Relaxed point defects in NbZr2Co4Si2Ge2 (Immm)

Each is one defect in a periodic cell, named by the atoms that it adds and removes. Nearby atoms may have rearranged, and its site needn't be the most stable one. Unless it was free, the lattice is the bulk crystal's, which may come from another functional.

One Zr vacancy (Co32Ge16Nb8Si16Zr15, net moment 25.1 μB), relaxed in r2SCAN:
87
Lattice="-7.6508 6.379 0 15.3016 0 0 0 0 -12.7379" pbc="T T T"
Ge 0 1.826 -12.716
Ge 3.838 1.866 -12.735
Ge 7.651 1.875 -12.735
Ge 11.464 1.866 -12.735
Ge -3.813 4.513 -12.735
Ge 0 4.504 -12.735
Ge 3.813 4.513 -12.735
Ge 7.651 4.553 -12.716
Zr -1.914 3.182 -11.085
Zr 1.914 3.182 -11.085
Zr 5.737 3.197 -11.085
Zr 9.565 3.197 -11.085
Co 3.826 1.25 -10.457
Co 7.651 1.247 -10.459
Co 11.476 1.25 -10.457
Co -3.825 5.129 -10.457
Co 0 5.132 -10.459
Co 3.825 5.129 -10.457
Co 0 1.235 -10.414
Co 7.651 5.144 -10.414
Si 1.909 0 -10.005
Si 5.738 0 -10.026
Si 9.564 0 -10.026
Si 13.393 0 -10.005
Si -3.825 3.19 -9.081
Si 0 3.216 -9.08
Si 3.825 3.19 -9.081
Si 7.651 3.163 -9.08
Co -1.889 1.92 -8.665
Co 1.889 1.92 -8.665
Co 5.761 4.459 -8.665
Co 9.54 4.459 -8.665
Co 5.726 1.942 -8.647
Co 9.575 1.942 -8.647
Co -1.924 4.437 -8.647
Co 1.924 4.437 -8.647
Zr 3.846 0 -8.021
Zr 7.651 0 -8.017
Zr 11.456 0 -8.021
Ge 1.882 1.304 -6.394
Ge 5.738 1.335 -6.366
Ge 9.564 1.335 -6.366
Ge 13.419 1.304 -6.394
Nb -3.825 3.19 -6.358
Nb 0 3.18 -6.364
Nb 3.825 3.19 -6.358
Nb 7.651 3.199 -6.364
Ge -1.913 5.044 -6.366
Ge 1.913 5.044 -6.366
Ge -5.768 5.075 -6.394
Ge 5.768 5.075 -6.394
Zr 0 0 -4.724
Zr 3.81 0 -4.726
Zr 7.651 0 -4.716
Zr 11.492 0 -4.726
Co -1.92 1.942 -4.097
Co 1.92 1.942 -4.097
Co 5.741 1.942 -4.089
Co 9.561 1.942 -4.089
Co -1.91 4.437 -4.089
Co 1.91 4.437 -4.089
Co 5.731 4.437 -4.097
Co 9.571 4.437 -4.097
Si -3.825 3.19 -3.651
Si 0 3.184 -3.657
Si 3.825 3.19 -3.651
Si 7.651 3.195 -3.657
Si 1.911 0 -2.715
Si 5.735 0 -2.72
Si 9.567 0 -2.72
Si 13.391 0 -2.715
Co 0 1.253 -2.282
Co 3.827 1.251 -2.279
Co 7.651 1.251 -2.278
Co 11.474 1.251 -2.279
Co -3.824 5.128 -2.279
Co 0 5.128 -2.278
Co 3.824 5.128 -2.279
Co 7.651 5.126 -2.282
Zr -1.907 3.177 -1.651
Zr 1.907 3.177 -1.651
Zr 5.743 3.202 -1.651
Zr 9.558 3.202 -1.651
Nb 1.956 0 -0.009
Nb 5.746 0 0.001
Nb 9.556 0 0.001
Nb 13.346 0 -0.009

One Nb vacancy (Co32Ge16Nb7Si16Zr16, net moment 23.3 μB), relaxed in r2SCAN:
87
Lattice="-7.6508 6.379 0 15.3016 0 0 0 0 -12.7379" pbc="T T T"
Zr -1.909 3.19 -11.087
Zr 1.909 3.19 -11.087
Zr 5.743 3.19 -11.083
Zr 9.558 3.19 -11.083
Co 3.829 1.25 -10.466
Co 7.651 1.244 -10.455
Co 11.473 1.25 -10.466
Co 0 1.259 -10.454
Co -3.829 5.129 -10.466
Co 0 5.12 -10.454
Co 3.829 5.129 -10.466
Co 7.651 5.135 -10.455
Si 5.733 0.004 -10.02
Si 9.569 0.004 -10.02
Si -5.733 6.375 -10.02
Si 5.733 6.375 -10.02
Si 3.836 3.19 -9.086
Si 7.651 3.19 -9.082
Si 11.466 3.19 -9.086
Si 0 3.19 -9.032
Co -1.934 1.932 -8.682
Co 1.934 1.932 -8.682
Co -1.934 4.447 -8.682
Co 1.934 4.447 -8.682
Co 5.742 1.938 -8.642
Co 9.559 1.938 -8.642
Co 5.742 4.441 -8.642
Co 9.559 4.441 -8.642
Zr 3.825 0 -8.004
Zr 11.476 0 -8.004
Zr 0 0.059 -8.014
Zr 0 6.32 -8.014
Ge 5.744 1.28 -6.369
Ge 9.558 1.28 -6.369
Ge 1.823 1.468 -6.369
Ge 13.479 1.468 -6.369
Nb 3.884 3.19 -6.369
Nb 7.651 3.19 -6.369
Nb 11.418 3.19 -6.369
Ge -1.823 4.911 -6.369
Ge 1.823 4.911 -6.369
Ge -5.744 5.099 -6.369
Ge 5.744 5.099 -6.369
Zr 3.825 0 -4.734
Zr 11.476 0 -4.734
Zr 0 0.059 -4.724
Zr 0 6.32 -4.724
Co -1.934 1.932 -4.056
Co 1.934 1.932 -4.056
Co 5.742 1.938 -4.096
Co 9.559 1.938 -4.096
Co -1.934 4.447 -4.056
Co 1.934 4.447 -4.056
Co 5.742 4.441 -4.096
Co 9.559 4.441 -4.096
Si 0 3.19 -3.706
Si 3.836 3.19 -3.652
Si 7.651 3.19 -3.656
Si 11.466 3.19 -3.652
Si 5.733 0.004 -2.718
Si 9.569 0.004 -2.718
Si -5.733 6.375 -2.718
Si 5.733 6.375 -2.718
Co 3.829 1.25 -2.272
Co 7.651 1.244 -2.283
Co 11.473 1.25 -2.272
Co 0 1.259 -2.284
Co -3.829 5.129 -2.272
Co 0 5.12 -2.284
Co 3.829 5.129 -2.272
Co 7.651 5.135 -2.283
Zr -1.909 3.19 -1.651
Zr 1.909 3.19 -1.651
Zr 5.743 3.19 -1.655
Zr 9.558 3.19 -1.655
Nb 5.737 0.002 0
Nb 9.564 0.002 0
Ge 0 1.856 0
Ge 3.827 1.862 0
Ge 7.651 1.856 0
Ge 11.474 1.862 0
Ge -3.827 4.517 0
Ge 0 4.523 0
Ge 3.827 4.517 0
Ge 7.651 4.523 0
Nb -5.737 6.377 0
Nb 5.737 6.377 0

One Co vacancy (Co31Ge16Nb8Si16Zr16, net moment 21.7 μB), relaxed in r2SCAN:
87
Lattice="-7.6508 6.379 0 15.3016 0 0 0 0 -12.7379" pbc="T T T"
Ge 0 1.787 -12.666
Ge -3.805 4.501 -12.73
Ge 0 4.483 -12.724
Ge 3.805 4.501 -12.73
Ge 7.651 4.549 -12.722
Nb -1.897 6.367 -12.732
Nb 1.897 6.367 -12.732
Zr -1.914 3.151 -11.065
Zr 1.914 3.151 -11.065
Zr 5.742 3.202 -11.091
Zr 9.56 3.202 -11.091
Co 7.651 1.24 -10.46
Co 3.815 1.253 -10.456
Co 11.487 1.253 -10.456
Co -3.818 5.137 -10.46
Co 3.818 5.137 -10.46
Co 0 5.073 -10.437
Co 7.651 5.173 -10.447
Si 1.873 0.054 -10.055
Si 13.429 0.054 -10.055
Si 5.746 -0.001 -10.02
Si 9.556 -0.001 -10.02
Si -3.845 3.215 -9.078
Si 3.845 3.215 -9.078
Si 7.651 3.198 -9.099
Si 0 3.151 -9.042
Co 5.745 1.946 -8.652
Co 9.557 1.946 -8.652
Co 5.758 4.462 -8.669
Co 9.543 4.462 -8.669
Co -1.95 1.967 -8.627
Co 1.95 1.967 -8.627
Co -1.916 4.449 -8.636
Co 1.916 4.449 -8.636
Zr 0 0.114 -8.081
Zr 3.816 0.004 -8.032
Zr 11.485 0.004 -8.032
Zr 0 6.373 -8.016
Ge 1.931 1.349 -6.358
Ge 5.743 1.329 -6.37
Ge 9.559 1.329 -6.37
Ge 13.371 1.349 -6.358
Nb 0 3.203 -6.351
Nb 3.852 3.203 -6.365
Nb 7.651 3.201 -6.379
Nb 11.45 3.203 -6.365
Ge -5.76 5.08 -6.388
Ge -1.921 5.053 -6.361
Ge 1.921 5.053 -6.361
Ge 5.76 5.08 -6.388
Zr 0 0.016 -4.725
Zr 3.825 0 -4.714
Zr 7.651 0 -4.713
Zr 11.477 0 -4.714
Co -1.912 1.944 -4.081
Co 1.912 1.944 -4.081
Co 5.738 1.943 -4.089
Co 9.564 1.943 -4.089
Co -1.912 4.439 -4.08
Co 1.912 4.439 -4.08
Co 5.738 4.442 -4.102
Co 9.564 4.442 -4.102
Si 7.651 3.192 -3.659
Si -3.827 3.194 -3.646
Si 0 3.194 -3.646
Si 3.827 3.194 -3.646
Si 5.738 0 -2.712
Si 9.564 0 -2.712
Si -5.735 6.375 -2.722
Si 5.735 6.375 -2.722
Co 0 1.249 -2.261
Co 7.651 1.247 -2.278
Co 3.827 1.251 -2.282
Co 11.474 1.251 -2.282
Co -3.823 5.126 -2.272
Co 0 5.126 -2.263
Co 3.823 5.126 -2.272
Co 7.651 5.133 -2.286
Zr 5.744 3.199 -1.652
Zr 9.558 3.199 -1.652
Zr -1.902 3.159 -1.642
Zr 1.902 3.159 -1.642
Ge 3.842 1.857 -0.002
Ge 7.651 1.866 0
Ge 11.46 1.857 -0.002
Nb -5.703 6.366 -0.037
Nb 5.703 6.366 -0.037

One Ge vacancy (Co32Ge15Nb8Si16Zr16, net moment 22.6 μB), relaxed in r2SCAN:
87
Lattice="-7.6508 6.379 0 15.3016 0 0 0 0 -12.7379" pbc="T T T"
Zr -1.894 3.138 -11.102
Zr 1.894 3.138 -11.102
Zr 5.736 3.199 -11.095
Zr 9.565 3.199 -11.095
Co 3.841 1.248 -10.458
Co 7.651 1.242 -10.462
Co 11.46 1.248 -10.458
Co 0 1.298 -10.453
Co -3.808 5.128 -10.457
Co 0 5.105 -10.462
Co 3.808 5.128 -10.457
Co 7.651 5.171 -10.473
Si 1.918 0.018 -10.048
Si 13.384 0.018 -10.048
Si -1.905 6.376 -10.018
Si 1.905 6.376 -10.018
Si -3.828 3.195 -9.096
Si 0 3.188 -9.068
Si 3.828 3.195 -9.096
Si 7.651 3.203 -9.099
Co -1.914 4.435 -8.652
Co 1.914 4.435 -8.652
Co 5.742 4.452 -8.657
Co 9.56 4.452 -8.657
Co -1.929 1.945 -8.638
Co 1.929 1.945 -8.638
Co 5.743 1.948 -8.65
Co 9.558 1.948 -8.65
Zr 0 0.032 -8.04
Zr 3.824 0.003 -8.026
Zr 11.477 0.003 -8.026
Zr 0 6.372 -8.019
Ge 1.921 1.335 -6.369
Ge 5.743 1.329 -6.369
Ge 9.559 1.329 -6.369
Ge 13.381 1.335 -6.369
Nb 0 3.192 -6.369
Nb 3.84 3.197 -6.369
Nb 7.651 3.196 -6.369
Nb 11.462 3.197 -6.369
Ge -1.918 5.046 -6.369
Ge 1.918 5.046 -6.369
Ge -5.75 5.064 -6.369
Ge 5.75 5.064 -6.369
Zr 0 0.032 -4.698
Zr 3.824 0.003 -4.712
Zr 11.477 0.003 -4.712
Zr 0 6.372 -4.719
Co -1.929 1.945 -4.1
Co 1.929 1.945 -4.1
Co 5.743 1.948 -4.088
Co 9.558 1.948 -4.088
Co -1.914 4.435 -4.086
Co 1.914 4.435 -4.086
Co 5.742 4.452 -4.08
Co 9.56 4.452 -4.08
Si 0 3.188 -3.67
Si -3.828 3.195 -3.642
Si 3.828 3.195 -3.642
Si 7.651 3.203 -3.639
Si 1.918 0.018 -2.69
Si 13.384 0.018 -2.69
Si -1.905 6.376 -2.719
Si 1.905 6.376 -2.719
Co 3.841 1.248 -2.28
Co 7.651 1.242 -2.276
Co 11.46 1.248 -2.28
Co 0 1.298 -2.285
Co -3.808 5.128 -2.281
Co 0 5.105 -2.275
Co 3.808 5.128 -2.281
Co 7.651 5.171 -2.265
Zr -1.894 3.138 -1.636
Zr 1.894 3.138 -1.636
Zr 5.736 3.199 -1.643
Zr 9.565 3.199 -1.643
Ge 3.824 1.846 0
Ge 11.478 1.846 0
Ge 7.651 1.871 0
Ge 0 4.425 0
Ge -3.813 4.526 0
Ge 3.813 4.526 0
Ge 7.651 4.555 0
Nb -5.714 6.358 0
Nb -1.874 6.358 0
Nb 1.874 6.358 0
Nb 5.714 6.358 0

One Si vacancy (Co32Ge16Nb8Si15Zr16, net moment 21.1 μB), relaxed in r2SCAN:
87
Lattice="-7.6508 6.379 0 15.3016 0 0 0 0 -12.7379" pbc="T T T"
Nb 5.768 0 -12.73
Nb 13.359 0 -12.73
Zr 9.563 3.141 -11.104
Zr -1.913 3.19 -11.106
Zr 1.912 3.238 -11.104
Zr 5.738 3.19 -11.106
Nb 1.912 0 -10.645
Co 7.651 1.246 -10.467
Co 11.475 1.246 -10.467
Co 0 5.133 -10.467
Co 3.825 5.133 -10.467
Co -0.08 1.301 -10.435
Co 3.904 1.301 -10.435
Co -3.746 5.078 -10.435
Co 7.571 5.078 -10.435
Si 5.754 0 -10.022
Si 9.563 0 -10.025
Si 13.373 0 -10.022
Si -0.005 3.209 -9.082
Si 3.83 3.209 -9.082
Si 7.646 3.17 -9.082
Si 11.48 3.17 -9.082
Co 1.912 1.886 -8.738
Co 9.563 4.493 -8.738
Co -1.914 1.941 -8.637
Co 5.739 1.941 -8.637
Co 9.563 1.948 -8.648
Co -1.912 4.438 -8.637
Co 1.912 4.431 -8.648
Co 5.737 4.438 -8.637
Zr 0.015 0 -8.058
Zr 3.81 0 -8.058
Zr 7.653 0 -8.02
Zr 11.473 0 -8.02
Ge 1.912 1.343 -6.395
Ge 5.73 1.324 -6.373
Ge 9.563 1.329 -6.368
Ge 13.396 1.324 -6.373
Nb 0.003 3.198 -6.37
Nb 3.821 3.198 -6.37
Nb 7.654 3.182 -6.37
Nb 11.472 3.182 -6.37
Ge -5.738 5.036 -6.395
Ge -1.921 5.055 -6.373
Ge 1.912 5.05 -6.368
Ge 5.745 5.055 -6.373
Zr 0.015 0 -4.72
Zr 3.809 0 -4.72
Zr 7.647 0 -4.716
Zr 11.479 0 -4.716
Co -1.914 1.94 -4.106
Co 1.912 1.93 -4.101
Co 5.739 1.94 -4.106
Co 9.563 1.944 -4.09
Co -1.912 4.439 -4.106
Co 1.912 4.435 -4.09
Co 5.736 4.439 -4.106
Co 9.563 4.449 -4.101
Si -0.006 3.198 -3.66
Si 3.831 3.198 -3.66
Si 7.645 3.181 -3.66
Si 11.482 3.181 -3.66
Si 1.912 0 -2.655
Si 5.729 0 -2.716
Si 9.563 0 -2.72
Si 13.397 0 -2.716
Co 7.647 1.247 -2.281
Co 11.479 1.247 -2.281
Co -0.013 1.276 -2.328
Co 3.838 1.276 -2.328
Co -3.813 5.103 -2.328
Co -0.004 5.132 -2.281
Co 3.828 5.132 -2.281
Co 7.637 5.103 -2.328
Zr 1.912 3.152 -1.656
Zr 9.563 3.227 -1.656
Zr -1.913 3.19 -1.644
Zr 5.738 3.19 -1.644
Nb 9.563 0 -0.01
Ge 0.126 1.713 -0.011
Ge 3.699 1.713 -0.011
Ge 7.644 1.897 -0.009
Ge 11.482 1.897 -0.009
Ge -0.007 4.482 -0.009
Ge 3.831 4.482 -0.009
Ge -3.952 4.667 -0.011
Ge 7.777 4.667 -0.011
